Relaxed structures from a DFT study of these cases:
- the reaction Ru(chd)(CO)3 → Ru(chd)(CO)2* + CO (Ru(chd)(CO)3 = tricarbonyl(1,3-cyclohexadiene)ruthenium) at a full inhibitor layer of (dimethylamino)trimethylsilane (bound by SiMe3(NMe2) + H* → SiC3H9* + C2H7N; 2.8 per nm²), less one molecule per cell, on amorphous SiO2 with 4.1 OH per nm²
- tricarbonyl(1,3-cyclohexadiene)ruthenium adsorbed on a full inhibitor layer of (dimethylamino)trimethylsilane (bound by SiMe3(NMe2) + H* → SiC3H9* + C2H7N; 2.8 per nm²), less one molecule per cell, on amorphous SiO2 with 4.1 OH per nm²
- the reaction O-H* + Ru(chd)(CO)3 → O-Ru(CO)3(chd·H)* (Ru(chd)(CO)3 = tricarbonyl(1,3-cyclohexadiene)ruthenium) at a full inhibitor layer of (dimethylamino)trimethylsilane (bound by SiMe3(NMe2) + H* → SiC3H9* + C2H7N; 2.8 per nm²), less one molecule per cell, on amorphous SiO2 with 4.1 OH per nm²
- the reaction Ru(chd)(CO)3 → Ru(chd)(CO)2* + CO (Ru(chd)(CO)3 = tricarbonyl(1,3-cyclohexadiene)ruthenium) at a full inhibitor layer of (dimethylamino)trimethylsilane (bound by SiMe3(NMe2) + H* → SiC3H9* + C2H7N; 2.8 per nm²) on amorphous SiO2 with 4.1 OH per nm²
- tricarbonyl(1,3-cyclohexadiene)ruthenium adsorbed on a full inhibitor layer of (dimethylamino)trimethylsilane (bound by SiMe3(NMe2) + H* → SiC3H9* + C2H7N; 2.8 per nm²) on amorphous SiO2 with 4.1 OH per nm²
- the reaction O-H* + Ru(chd)(CO)3 → O-Ru(CO)3(chd·H)* (Ru(chd)(CO)3 = tricarbonyl(1,3-cyclohexadiene)ruthenium) at a full inhibitor layer of (dimethylamino)trimethylsilane (bound by SiMe3(NMe2) + H* → SiC3H9* + C2H7N; 2.8 per nm²) on amorphous SiO2 with 4.1 OH per nm²

They can include metastable forms and reference structures, such as a clean host or a free molecule. Learned potentials proposed many of the starting structures, and made any amorphous part.

A slab (C21H52O63RuSi33), relaxed in r2SCAN+rVV10 with the first 34 atoms held:
170
Lattice="12.0481 0 0 -0.1842 12.0409 0 0 0 30" pbc="T T F"
H 6.495 8.504 6
H 1.397 2.37 6.221
H 5.891 4.253 6.189
H 11.44 11.547 6.235
O 0.269 11.591 6.618
O 0.771 2.226 6.933
O 8.161 3.645 7.092
H 10.633 4.226 7.212
Si 6.606 3.958 7.436
Si 6.571 8.685 7.449
Si 0.771 0.764 7.654
O 7.192 10.182 7.744
H 2.94 4.14 7.884
Si 9.444 3.98 8.027
O 5.941 2.668 8.148
O 7.549 7.546 8.092
O 5.076 8.57 8.086
O 2.237 0.405 8.21
O 6.488 5.182 8.481
O 9.145 0.083 8.704
O 11.695 0.874 8.784
O 9.067 5.368 8.81
O 3.884 10.753 8.875
O 9.703 2.679 8.951
Si 7.654 6.183 8.968
Si 7.948 10.878 9.001
Si 3.326 0.06 9.346
Si 10.2 1.178 9.301
Si 4.285 9.267 9.312
O 8.806 9.659 9.647
O 2.968 8.441 9.835
O 6.863 11.426 10.101
O 5.329 9.28 10.562
O 2.308 11.819 10.685
Si 3.011 4.308 9.33
O 2.977 5.9 9.495
O 4.465 1.171 9.665
Si 5.357 2.523 9.658
O 4.383 3.759 9.984
O 1.807 3.585 10.14
O 7.304 6.483 10.509
Si 2.83 7.034 10.608
O 6.555 2.648 10.752
O 10.338 1.1 10.906
Si 9.233 9.492 11.206
O 1.396 6.785 11.351
O 11.756 3.282 11.542
O 10.713 10.042 11.479
O 4.128 7.044 11.598
Si 1.329 3.323 11.666
O 9.036 7.978 11.713
Si 7.125 11.471 11.72
O 9.054 3.183 11.811
Si 10.48 2.367 11.908
Si 7.679 7.115 11.94
Si 4.977 8.408 11.922
Si 7.587 2.454 11.98
Si 2.019 0.309 12.13
O 7.908 0.88 12.055
O 8.235 10.385 12.089
O 2.001 1.94 12.216
O 0.324 11.878 12.36
O 6.422 7.987 12.515
O 1.761 4.567 12.643
Si 1.206 6.095 12.828
Si 11.4 10.678 12.799
O 5.948 11.192 12.794
O 3.977 9.271 12.851
O 7.988 5.962 13.001
O 2.765 11.64 13.255
O 10.74 1.9 13.417
O 7.036 2.865 13.441
O 0.242 9.44 13.353
O 11.807 5.966 13.57
H 9.332 3.896 13.725
O 1.948 7.224 13.749
O 10.328 11.358 13.825
Si 3.391 10.305 13.941
Si 1.135 8.52 14.341
Si 5.991 11.303 14.446
Si 10.229 0.798 14.489
Si 8.543 5.764 14.508
O 9.245 4.303 14.594
O 6.145 0.824 14.811
O 8.69 1.189 14.808
Si 7.268 1.987 14.817
O 9.706 6.864 14.845
H 5.054 4.888 14.924
O 2.293 9.522 14.873
O 4.561 10.731 14.944
H 4.028 3.456 14.971
Si 11.275 6.518 15.037
H 1.546 2.451 15.064
O 7.184 10.5 15.152
O 0.068 7.886 15.376
H 6.632 6.494 15.455
O 5.069 7.564 15.497
H 1.678 11.811 15.49
C 4.501 4.225 15.589
O 7.372 5.893 15.605
H 9.851 9.186 15.606
O 11.038 0.919 15.855
H 0.505 3.554 15.96
C 1.174 2.7 16.064
O 6.985 2.886 16.103
H 3.697 4.808 16.051
O 11.511 5.531 16.281
C 4.335 8.046 16.256
H 10.363 10.728 16.301
C 9.709 9.872 16.439
C 1.315 11.804 16.517
H 2.039 3.008 16.655
Si 7.912 10.296 16.651
H 0.832 10.842 16.705
Si 0.349 1.188 16.756
H 4.448 1.224 16.886
Si 5.605 3.428 16.867
H 9.972 2.958 16.953
H 7.392 7.908 17.014
H 8.712 4.157 17.114
H 1.678 6.322 17.231
H 2.185 11.879 17.174
H 8.55 0.608 17.331
H 10.026 9.352 17.349
Ru 3.121 8.791 17.443
H 0.288 8.425 17.54
C 4.701 1.985 17.628
C 9.624 3.783 17.575
C 7.199 8.836 17.555
H 6.869 0.166 17.661
H 9.277 7.033 17.747
C 7.713 11.843 17.669
Si 10.863 5.143 17.778
H 6.136 8.89 17.77
H 6.497 5.521 17.925
C 1.944 7.081 17.954
H 3.769 2.334 18.085
C 1.128 8.22 18.191
C 4.165 10.15 18.22
C 6.121 4.554 18.259
H 5.283 1.508 18.419
C 11.879 1.208 18.542
H 0.921 3.984 18.5
H 3.918 6.358 18.46
C 9.977 6.623 18.476
H 7.729 8.767 18.51
H 9.351 3.382 18.556
C 3.177 7.111 18.712
H 7.965 11.618 18.709
H 11.452 0.229 18.781
H 11.133 1.962 18.782
H 6.906 4.069 18.843
H 10.649 7.418 18.802
H 5.277 4.716 18.934
O 4.761 10.879 18.891
C 0.169 4.628 18.957
C 1.589 9.181 19.112
H 1.054 10.125 19.148
H 0.695 1.36 19.194
H 9.389 6.306 19.342
H 0.677 5.49 19.388
H 11.761 4.068 19.777
C 3.141 7.498 20.171
C 2.294 8.764 20.384
H 4.16 7.657 20.527
H 2.737 6.656 20.749
H 2.916 9.585 20.745
H 1.538 8.591 21.16
C 6.228 9.537 21.24
O 7.067 10.284 21.169

A slab (C20H52O62RuSi33), relaxed in r2SCAN+rVV10 with the first 34 atoms held:
168
Lattice="12.0481 0 0 -0.1842 12.0409 0 0 0 30" pbc="T T F"
H 6.495 8.504 6
H 1.397 2.37 6.221
H 5.891 4.253 6.189
H 11.44 11.547 6.235
O 0.269 11.591 6.618
O 0.771 2.226 6.933
O 8.161 3.645 7.092
H 10.633 4.226 7.212
Si 6.606 3.958 7.436
Si 6.571 8.685 7.449
Si 0.771 0.764 7.654
O 7.192 10.182 7.744
H 2.94 4.14 7.884
Si 9.444 3.98 8.027
O 5.941 2.668 8.148
O 7.549 7.546 8.092
O 5.076 8.57 8.086
O 2.237 0.405 8.21
O 6.488 5.182 8.481
O 9.145 0.083 8.704
O 11.695 0.874 8.784
O 9.067 5.368 8.81
O 3.884 10.753 8.875
O 9.703 2.679 8.951
Si 7.654 6.183 8.968
Si 7.948 10.878 9.001
Si 3.326 0.06 9.346
Si 10.2 1.178 9.301
Si 4.285 9.267 9.312
O 8.806 9.659 9.647
O 2.968 8.441 9.835
O 6.863 11.426 10.101
O 5.329 9.28 10.562
O 2.308 11.819 10.685
Si 3.011 4.309 9.331
O 2.972 5.899 9.5
O 4.464 1.172 9.666
Si 5.356 2.524 9.655
O 4.385 3.762 9.983
O 1.813 3.58 10.144
O 7.301 6.481 10.508
Si 2.828 7.035 10.612
O 6.559 2.651 10.74
O 10.338 1.098 10.905
Si 9.233 9.49 11.209
O 1.397 6.79 11.359
O 11.762 3.279 11.541
O 10.716 10.024 11.499
O 4.126 7.047 11.602
Si 1.334 3.321 11.67
O 9.031 7.976 11.711
Si 7.128 11.477 11.718
O 9.059 3.191 11.79
Si 10.481 2.37 11.9
Si 7.675 7.114 11.938
Si 4.977 8.411 11.926
Si 7.593 2.464 11.965
Si 2.01 0.305 12.129
O 7.908 0.888 12.051
O 8.241 10.393 12.087
O 2.007 1.937 12.222
O 0.307 11.892 12.342
O 6.424 7.992 12.51
O 1.761 4.568 12.646
Si 1.207 6.097 12.835
Si 11.399 10.689 12.808
O 5.95 11.196 12.79
O 3.977 9.269 12.862
O 7.982 5.958 12.999
O 2.731 11.611 13.26
O 10.727 1.912 13.414
O 7.04 2.89 13.42
O 0.27 9.478 13.381
O 11.812 5.969 13.586
H 9.379 3.904 13.731
O 1.944 7.231 13.756
O 10.325 11.371 13.83
Si 3.386 10.297 13.957
Si 1.137 8.526 14.361
Si 5.986 11.328 14.439
Si 10.211 0.814 14.486
Si 8.555 5.769 14.5
O 9.269 4.314 14.595
H 5.11 4.902 14.709
O 6.127 0.853 14.783
O 8.67 1.204 14.797
Si 7.255 2.011 14.797
H 4.077 3.475 14.756
O 9.705 6.888 14.819
O 2.318 9.492 14.921
O 4.559 10.756 14.938
H 1.494 2.524 15.003
Si 11.267 6.535 15.042
O 7.177 10.541 15.165
O 5.219 7.586 15.332
C 4.519 4.266 15.369
H 6.658 6.493 15.448
O 0.064 7.9 15.393
H 1.651 11.895 15.407
O 7.399 5.894 15.611
H 9.808 9.178 15.65
H 3.694 4.868 15.762
O 11.003 0.951 15.859
H 0.403 3.6 15.873
C 1.108 2.779 15.996
O 6.958 2.92 16.073
C 4.466 7.96 16.134
O 11.478 5.558 16.299
H 10.349 10.736 16.284
C 1.316 11.887 16.443
C 9.685 9.895 16.461
H 1.957 3.139 16.58
Si 0.337 1.25 16.716
H 4.328 1.334 16.745
Si 5.542 3.504 16.734
Si 7.896 10.347 16.67
H 0.864 10.917 16.656
H 9.886 3.005 16.978
H 8.636 4.216 17.136
H 7.311 7.975 17.071
H 2.201 11.985 17.074
H 8.573 0.655 17.344
Ru 3.175 8.619 17.289
H 10.011 9.403 17.382
C 4.586 2.094 17.486
H 6.875 0.257 17.638
C 9.547 3.838 17.594
H 0.64 7.306 17.556
C 7.149 8.917 17.597
C 7.709 11.908 17.671
Si 10.806 5.179 17.789
H 6.422 5.591 17.826
H 2.673 5.826 17.848
H 9.225 7.072 17.753
H 6.088 9.012 17.81
C 3.978 10.242 17.805
H 3.657 2.464 17.93
C 5.973 4.649 18.137
C 1.449 7.605 18.206
H 5.149 1.607 18.283
C 2.609 6.806 18.305
O 4.511 11.092 18.372
C 11.899 1.263 18.511
H 0.843 3.991 18.501
C 9.96 6.692 18.465
H 9.277 3.446 18.58
H 7.676 8.847 18.554
H 0.666 9.561 18.564
H 5.068 4.858 18.714
H 10.654 7.499 18.71
H 7.934 11.685 18.719
H 11.523 0.266 18.76
H 11.119 1.982 18.751
H 6.672 4.147 18.81
C 1.5 8.899 18.784
H 4.679 7.002 18.922
C 0.1 4.639 18.967
C 3.707 7.481 18.967
H 0.712 1.461 19.154
H 0.62 5.485 19.414
H 9.419 6.429 19.379
H 11.684 4.072 19.778
C 2.164 9.093 20.134
C 3.438 8.238 20.25
H 2.395 10.15 20.276
H 4.303 8.866 20.475
H 1.452 8.825 20.924
H 3.356 7.52 21.076

A slab (C18H44O63RuSi32), relaxed in r2SCAN+rVV10 with the first 34 atoms held:
158
Lattice="12.0481 0 0 -0.1842 12.0409 0 0 0 32.5" pbc="T T F"
H 6.495 8.504 6
H 1.397 2.37 6.221
H 5.891 4.253 6.189
H 11.44 11.547 6.236
O 0.269 11.591 6.618
O 0.771 2.226 6.933
O 8.161 3.645 7.092
H 10.633 4.226 7.212
Si 6.606 3.958 7.436
Si 6.571 8.685 7.449
Si 0.771 0.764 7.654
O 7.192 10.182 7.744
H 2.94 4.14 7.884
Si 9.444 3.98 8.027
O 5.941 2.668 8.148
O 7.549 7.546 8.092
O 5.076 8.57 8.086
O 2.237 0.405 8.21
O 6.488 5.182 8.481
O 9.145 0.083 8.704
O 11.695 0.874 8.784
O 9.067 5.368 8.81
O 3.884 10.753 8.875
O 9.703 2.679 8.951
Si 7.654 6.183 8.968
Si 7.948 10.878 9.001
Si 3.326 0.06 9.347
Si 10.2 1.178 9.301
Si 4.285 9.267 9.312
O 8.806 9.659 9.647
O 2.968 8.441 9.835
O 6.863 11.426 10.101
O 5.329 9.28 10.562
O 2.308 11.819 10.685
Si 3.016 4.303 9.326
O 3.051 5.899 9.447
O 4.472 1.16 9.661
Si 5.357 2.514 9.656
O 4.374 3.738 9.992
O 1.796 3.622 10.148
O 7.292 6.455 10.516
Si 2.863 7.018 10.565
O 6.544 2.636 10.757
O 10.34 1.101 10.908
O 1.413 6.767 11.247
Si 9.212 9.481 11.211
O 10.69 10.027 11.495
O 11.739 3.278 11.555
O 4.137 7.038 11.584
O 9.042 3.186 11.745
Si 1.308 3.328 11.667
O 9.01 7.963 11.706
Si 7.114 11.475 11.72
Si 10.453 2.376 11.916
Si 7.672 7.08 11.943
Si 4.97 8.406 11.92
Si 7.602 2.462 11.965
Si 2.002 0.298 12.131
O 7.901 0.879 12.071
O 8.202 10.366 12.092
O 1.974 1.932 12.198
O 0.319 11.832 12.384
O 6.409 7.962 12.531
O 1.718 4.584 12.642
Si 1.185 6.131 12.728
Si 11.376 10.646 12.825
O 5.919 11.213 12.786
O 3.988 9.259 12.875
O 7.984 5.95 13.045
O 11.726 6.13 13.325
O 2.761 11.637 13.253
O 10.693 1.882 13.425
O 7.068 2.875 13.438
O 0.164 9.389 13.41
O 1.941 7.234 13.668
O 10.297 11.323 13.847
Si 3.358 10.293 13.953
Si 1.133 8.49 14.348
Si 5.936 11.321 14.432
Si 10.208 0.768 14.494
H 4.287 3.384 14.573
Si 8.347 6.154 14.621
H 5.153 4.923 14.688
O 9.71 7.033 14.714
O 6.087 0.849 14.806
O 8.664 1.16 14.829
Si 7.255 1.955 14.778
Si 11.241 6.54 14.845
H 6.582 7.5 14.824
O 2.253 9.529 14.867
H 1.903 1.775 14.955
O 4.528 10.729 14.959
H 0.824 3.166 15.17
O 7.137 10.54 15.15
C 4.579 4.186 15.256
O 8.728 4.786 15.387
O 7.114 6.901 15.36
O 0.135 7.76 15.402
H 3.665 4.679 15.595
C 1.382 2.387 15.695
H 8.046 4.165 15.723
O 11.02 0.865 15.86
H 10.574 4.79 15.935
O 11.393 5.308 15.88
O 7.016 2.922 16.058
H 2.144 2.885 16.297
H 9.33 8.654 16.291
O 3.602 7.274 16.437
H 10.012 10.277 16.415
H 1.323 11.275 16.617
Si 5.563 3.537 16.694
Si 0.256 1.375 16.772
C 9.266 9.596 16.832
Si 7.562 10.323 16.765
H 4.379 1.356 16.937
H 6.276 8.224 17.154
H 8.549 0.578 17.345
H 6.598 5.679 17.387
H 5.285 9.667 17.412
C 0.919 11.893 17.423
C 3.161 7.507 17.471
H 6.798 0.441 17.563
C 4.655 2.184 17.594
C 6.278 9.236 17.558
H -0.04 7.651 17.708
C 7.563 11.954 17.669
H 11.159 3.314 17.819
C 6.067 4.866 17.882
H 9.531 9.408 17.877
H 3.735 2.596 18.02
H 0.216 11.277 17.991
H 1.933 0.111 18.086
C 11.625 2.392 18.175
H 1.032 5.45 18.189
H 5.177 5.294 18.35
H 5.241 1.787 18.425
H 6.452 9.169 18.636
H 10.879 1.831 18.744
H 6.697 4.466 18.68
C 0.321 7.403 18.698
H 7.702 11.754 18.735
H 0.375 2.677 18.866
C 0.93 6.145 19.018
Ru 2.425 7.783 19.214
C 3.176 9.536 19.396
O 3.613 10.587 19.536
H 0.047 9.389 19.559
C 0.372 8.369 19.729
C 3.7 6.805 20.235
H 11.728 5.032 20.348
C 0.664 5.516 20.369
H 1.391 4.72 20.548
O 4.394 6.193 20.912
C 1.018 7.943 20.933
C 0.725 6.566 21.49
H 1.214 8.713 21.674
H 11.824 6.599 22.038
H 1.491 6.304 22.223

A slab (C18H44O63RuSi32), relaxed in r2SCAN+rVV10 with the first 34 atoms held:
158
Lattice="12.0481 0 0 -0.1842 12.0409 0 0 0 32.5" pbc="T T F"
H 6.495 8.504 6
H 1.397 2.37 6.221
H 5.891 4.253 6.189
H 11.44 11.547 6.236
O 0.269 11.591 6.618
O 0.771 2.226 6.933
O 8.161 3.645 7.092
H 10.633 4.226 7.212
Si 6.606 3.958 7.436
Si 6.571 8.685 7.449
Si 0.771 0.764 7.654
O 7.192 10.182 7.744
H 2.94 4.14 7.884
Si 9.444 3.98 8.027
O 5.941 2.668 8.148
O 7.549 7.546 8.092
O 5.076 8.57 8.086
O 2.237 0.405 8.21
O 6.488 5.182 8.481
O 9.145 0.083 8.704
O 11.695 0.874 8.784
O 9.067 5.368 8.81
O 3.884 10.753 8.875
O 9.703 2.679 8.951
Si 7.654 6.183 8.968
Si 7.948 10.878 9.001
Si 3.326 0.06 9.347
Si 10.2 1.178 9.301
Si 4.285 9.267 9.312
O 8.806 9.659 9.647
O 2.968 8.441 9.835
O 6.863 11.426 10.101
O 5.329 9.28 10.562
O 2.308 11.819 10.685
Si 3.018 4.301 9.326
O 3.056 5.898 9.44
O 4.472 1.16 9.661
Si 5.358 2.513 9.656
O 4.376 3.738 9.993
O 1.801 3.622 10.155
O 7.285 6.462 10.511
Si 2.87 7.016 10.559
O 6.544 2.634 10.759
O 10.332 1.099 10.908
O 1.42 6.768 11.237
Si 9.214 9.473 11.209
O 11.733 3.275 11.543
O 10.697 10.009 11.481
O 4.142 7.033 11.58
Si 1.3 3.324 11.669
O 9.005 7.958 11.711
Si 7.114 11.467 11.721
O 9.034 3.18 11.763
Si 10.449 2.373 11.916
Si 7.66 7.082 11.943
Si 4.967 8.406 11.92
Si 7.592 2.455 11.973
Si 2.005 0.294 12.137
O 7.893 0.873 12.076
O 8.209 10.365 12.089
O 1.965 1.93 12.21
O 0.322 11.822 12.37
O 6.404 7.964 12.533
O 1.693 4.583 12.649
Si 1.171 6.134 12.711
Si 11.38 10.636 12.808
O 5.923 11.194 12.789
O 3.968 9.255 12.861
O 7.957 5.931 13.026
O 11.695 6.17 13.261
O 2.76 11.629 13.262
O 10.709 1.88 13.423
O 7.043 2.857 13.446
O 0.166 9.385 13.404
O 1.925 7.216 13.677
O 10.289 11.315 13.814
Si 3.356 10.28 13.957
Si 1.12 8.481 14.35
Si 5.947 11.291 14.436
Si 10.216 0.752 14.474
Si 8.349 6.062 14.598
O 9.68 6.987 14.711
O 6.092 0.819 14.82
O 8.676 1.155 14.812
Si 7.255 1.93 14.777
Si 11.224 6.531 14.796
H 4.154 3.194 14.888
H 4.969 4.764 14.881
O 2.25 9.51 14.871
H 6.424 7.176 14.976
O 4.542 10.689 14.959
O 7.171 10.535 15.14
O 8.792 4.656 15.266
O 7.125 6.702 15.433
O 0.104 7.746 15.387
C 4.486 4.022 15.521
H 0.983 3.113 15.623
H 8.105 4.094 15.684
O 4.37 7.338 15.688
O 11.058 0.798 15.826
H 10.632 4.701 15.818
O 11.426 5.258 15.771
H 3.59 4.482 15.945
H 9.55 8.834 15.972
H 1.957 1.709 16.096
O 7.044 2.877 16.076
C 1.226 2.441 16.45
H 10.201 10.43 16.359
C 3.832 7.381 16.703
C 9.469 9.678 16.654
Si 7.74 10.34 16.708
Si 5.633 3.409 16.852
H 9.816 3.173 17.049
H 4.627 1.151 17.141
Si 11.749 1.599 17.098
H 1.145 5.692 17.087
H 1.702 3.041 17.229
H 6.608 8.182 17.208
H 8.632 0.637 17.278
H 6.613 5.589 17.502
H 6.918 0.383 17.618
C 6.597 9.193 17.612
H 5.574 9.572 17.576
C 7.718 11.955 17.641
H 9.738 9.328 17.656
C 4.842 2.007 17.785
C 10.519 2.818 17.806
O 2.844 10.607 17.89
H 0.549 11.563 17.939
C 6.217 4.719 18.027
C 2.838 9.471 18.045
C 1.404 6.031 18.08
H 0.058 7.745 18.092
H 3.887 2.343 18.199
H 11.021 3.693 18.226
C 0.105 0.304 18.366
H 3.052 4.692 18.362
Ru 2.928 7.592 18.373
H 5.456 1.669 18.621
H 9.923 2.358 18.597
C 0.791 7.173 18.648
H 7.002 4.318 18.675
H 5.401 5.061 18.667
H 6.891 9.138 18.663
H 7.95 11.741 18.689
H 11.053 11.881 18.742
C 2.463 5.461 18.853
H 0.639 0.733 19.218
C 4.394 7.613 19.591
C 1.33 7.575 19.916
C 2.303 5.295 20.349
H 0.991 8.533 20.3
O 5.223 7.561 20.38
H 1.723 4.385 20.548
H 3.284 5.135 20.803
C 1.612 6.521 20.967
H 0.668 6.228 21.442
H 2.231 6.953 21.756

A slab (C9H36O60Si32), relaxed in r2SCAN+rVV10 with the first 34 atoms held:
137
Lattice="12.0481 0 0 -0.1842 12.0409 0 0 0 27.5" pbc="T T F"
H 6.495 8.504 6
H 1.397 2.37 6.221
H 5.891 4.253 6.189
H 11.44 11.547 6.235
O 0.269 11.591 6.618
O 0.771 2.226 6.933
O 8.161 3.645 7.092
H 10.633 4.226 7.212
Si 6.606 3.958 7.436
Si 6.571 8.685 7.449
Si 0.771 0.764 7.654
O 7.192 10.182 7.743
H 2.94 4.14 7.884
Si 9.444 3.98 8.027
O 5.941 2.668 8.148
O 7.549 7.546 8.092
O 5.076 8.57 8.086
O 2.237 0.405 8.21
O 6.488 5.182 8.481
O 9.145 0.083 8.704
O 11.695 0.874 8.784
O 9.067 5.368 8.81
O 3.884 10.753 8.875
O 9.703 2.679 8.951
Si 7.654 6.183 8.968
Si 7.948 10.878 9
Si 3.326 0.06 9.347
Si 10.2 1.178 9.301
Si 4.285 9.267 9.312
O 8.806 9.659 9.647
O 2.968 8.441 9.835
O 6.863 11.426 10.101
O 5.329 9.28 10.562
O 2.308 11.819 10.685
Si 3.013 4.302 9.327
O 3.041 5.898 9.452
O 4.471 1.161 9.661
Si 5.356 2.515 9.656
O 4.373 3.74 9.991
O 1.796 3.616 10.149
O 7.289 6.453 10.515
Si 2.86 7.019 10.569
O 6.542 2.639 10.758
O 10.337 1.099 10.907
Si 9.212 9.479 11.212
O 1.414 6.774 11.259
O 10.693 10.013 11.502
O 11.738 3.275 11.556
O 4.139 7.038 11.584
O 9.041 3.186 11.746
Si 1.306 3.325 11.669
O 9.007 7.962 11.704
Si 7.114 11.476 11.719
Si 10.451 2.373 11.916
Si 7.671 7.078 11.943
Si 4.971 8.406 11.919
Si 7.6 2.463 11.965
Si 1.994 0.294 12.13
O 7.899 0.88 12.071
O 8.203 10.368 12.091
O 1.97 1.929 12.202
O 0.31 11.831 12.372
O 6.41 7.962 12.531
O 1.717 4.582 12.642
Si 1.184 6.129 12.737
Si 11.38 10.639 12.827
O 5.916 11.216 12.782
O 3.991 9.257 12.877
O 7.985 5.951 13.046
O 11.727 6.135 13.333
O 2.741 11.623 13.256
O 10.691 1.877 13.424
O 7.069 2.877 13.44
O 0.184 9.395 13.417
O 1.946 7.223 13.685
O 10.3 11.316 13.848
Si 3.352 10.287 13.956
Si 1.134 8.481 14.363
Si 5.928 11.325 14.427
Si 10.209 0.762 14.493
Si 8.351 6.159 14.621
H 4.242 3.515 14.679
O 9.713 7.036 14.717
O 6.084 0.852 14.805
O 8.663 1.149 14.826
Si 7.259 1.951 14.776
H 5.199 4.998 14.787
H 6.63 7.546 14.819
H 1.878 1.797 14.932
Si 11.243 6.54 14.859
O 2.27 9.505 14.883
O 4.519 10.739 14.957
O 7.122 10.535 15.147
H 0.819 3.195 15.198
C 4.609 4.284 15.365
O 8.725 4.789 15.386
O 7.115 6.91 15.355
O 0.133 7.76 15.414
C 1.376 2.398 15.695
H 8.047 4.16 15.712
H 3.736 4.815 15.756
O 11.021 0.863 15.858
H 10.569 4.777 15.925
O 11.39 5.293 15.875
O 7.029 2.916 16.059
H 2.152 2.873 16.297
H 9.272 8.602 16.351
H 9.967 10.222 16.359
H 1.323 11.274 16.552
Si 5.615 3.552 16.747
Si 0.263 1.365 16.766
C 9.228 9.575 16.837
Si 7.534 10.318 16.765
H 4.41 1.386 16.945
H 6.18 8.256 17.113
H 8.561 0.556 17.348
C 0.952 11.884 17.38
H 6.805 0.464 17.534
H 6.736 5.64 17.47
H 5.248 9.715 17.486
C 4.684 2.198 17.621
C 6.234 9.248 17.561
C 7.553 11.954 17.661
H 11.142 3.27 17.837
H 9.524 9.448 17.882
H 1.996 0.108 18.002
H 3.763 2.611 18.042
C 6.204 4.824 17.962
H 0.286 11.258 17.979
C 11.623 2.354 18.185
H 5.26 1.783 18.451
H 5.355 5.259 18.495
H 6.462 9.121 18.623
H 10.886 1.773 18.744
H 6.867 4.373 18.704
H 7.67 11.758 18.731
H 0.367 2.645 18.88

A slab (C9H36O60Si32), relaxed in r2SCAN+rVV10 with the first 34 atoms held:
137
Lattice="12.0481 0 0 -0.1842 12.0409 0 0 0 27.5" pbc="T T F"
H 6.495 8.504 6
H 1.397 2.37 6.221
H 5.891 4.253 6.189
H 11.44 11.547 6.235
O 0.269 11.591 6.618
O 0.771 2.226 6.933
O 8.161 3.645 7.092
H 10.633 4.226 7.212
Si 6.606 3.958 7.436
Si 6.571 8.685 7.449
Si 0.771 0.764 7.654
O 7.192 10.182 7.743
H 2.94 4.14 7.884
Si 9.444 3.98 8.027
O 5.941 2.668 8.148
O 7.549 7.546 8.092
O 5.076 8.57 8.086
O 2.237 0.405 8.21
O 6.488 5.182 8.481
O 9.145 0.083 8.704
O 11.695 0.874 8.784
O 9.067 5.368 8.81
O 3.884 10.753 8.875
O 9.703 2.679 8.951
Si 7.654 6.183 8.968
Si 7.948 10.878 9
Si 3.326 0.06 9.347
Si 10.2 1.178 9.301
Si 4.285 9.267 9.312
O 8.806 9.659 9.647
O 2.968 8.441 9.835
O 6.863 11.426 10.101
O 5.329 9.28 10.562
O 2.308 11.819 10.685
Si 3.013 4.302 9.33
O 3.03 5.897 9.465
O 4.471 1.162 9.661
Si 5.358 2.515 9.658
O 4.377 3.742 9.991
O 1.8 3.611 10.153
O 7.288 6.45 10.516
Si 2.856 7.024 10.579
O 6.541 2.631 10.767
O 10.341 1.095 10.906
Si 9.219 9.472 11.206
O 1.413 6.786 11.282
O 10.706 9.998 11.475
O 11.742 3.275 11.563
O 4.137 7.042 11.59
O 9.048 3.181 11.738
Si 1.31 3.328 11.674
O 9.011 7.955 11.7
Si 7.122 11.468 11.718
Si 10.456 2.368 11.915
Si 7.67 7.079 11.942
Si 4.972 8.41 11.922
Si 7.61 2.456 11.967
Si 1.997 0.299 12.13
O 7.906 0.872 12.078
O 8.213 10.363 12.087
O 1.974 1.933 12.211
O 0.31 11.836 12.363
O 6.413 7.968 12.529
O 1.719 4.586 12.647
Si 1.188 6.133 12.758
Si 11.391 10.628 12.799
O 5.926 11.201 12.782
O 3.992 9.262 12.882
O 7.982 5.955 13.051
O 2.746 11.632 13.255
O 10.691 1.863 13.42
O 11.735 6.129 13.369
O 0.213 9.393 13.38
O 7.104 2.869 13.45
O 1.952 7.222 13.71
O 10.285 11.286 13.804
Si 3.356 10.298 13.957
Si 1.143 8.498 14.362
Si 5.942 11.312 14.426
Si 10.232 0.723 14.475
H 4.326 3.501 14.544
Si 8.347 6.182 14.625
H 5.255 4.997 14.699
O 9.706 7.063 14.712
O 6.123 0.839 14.799
Si 7.294 1.941 14.784
H 6.651 7.603 14.83
O 8.704 1.143 14.862
Si 11.237 6.578 14.88
O 2.273 9.522 14.888
H 0.615 3.225 14.99
O 4.525 10.75 14.956
C 4.65 4.272 15.248
O 7.123 10.507 15.152
H 1.906 2.054 15.309
O 8.715 4.821 15.407
O 7.11 6.938 15.353
O 0.124 7.809 15.414
H 3.753 4.79 15.6
H 8.037 4.182 15.714
O 11.125 0.745 15.797
C 1.151 2.693 15.777
O 11.383 5.377 15.946
H 10.574 4.851 16.027
O 7.042 2.908 16.062
H 1.668 3.448 16.374
H 9.298 8.634 16.381
H 9.959 10.268 16.414
Si 5.59 3.542 16.677
H 4.402 1.364 16.81
Si -0.014 1.684 16.818
Si 7.516 10.303 16.779
C 9.225 9.602 16.873
H 10.028 3.094 17.178
H 6.246 8.194 17.169
H 1.438 11.948 17.339
H 8.442 0.583 17.352
H 5.23 9.621 17.421
C 4.602 2.193 17.491
H 6.673 5.629 17.454
H 6.695 0.403 17.564
C 6.231 9.208 17.565
C 7.472 11.939 17.674
H 3.638 2.605 17.802
C 10.842 2.723 17.808
C 0.918 0.51 17.917
C 6.12 4.812 17.92
H 9.508 9.472 17.922
H 11.327 3.585 18.27
H 5.094 1.801 18.384
H 5.248 5.246 18.416
H 0.05 11.869 18.428
H 10.381 2.127 18.6
H 6.412 9.149 18.642
H 1.488 1.046 18.68
H 6.751 4.36 18.689
H 7.616 11.746 18.741
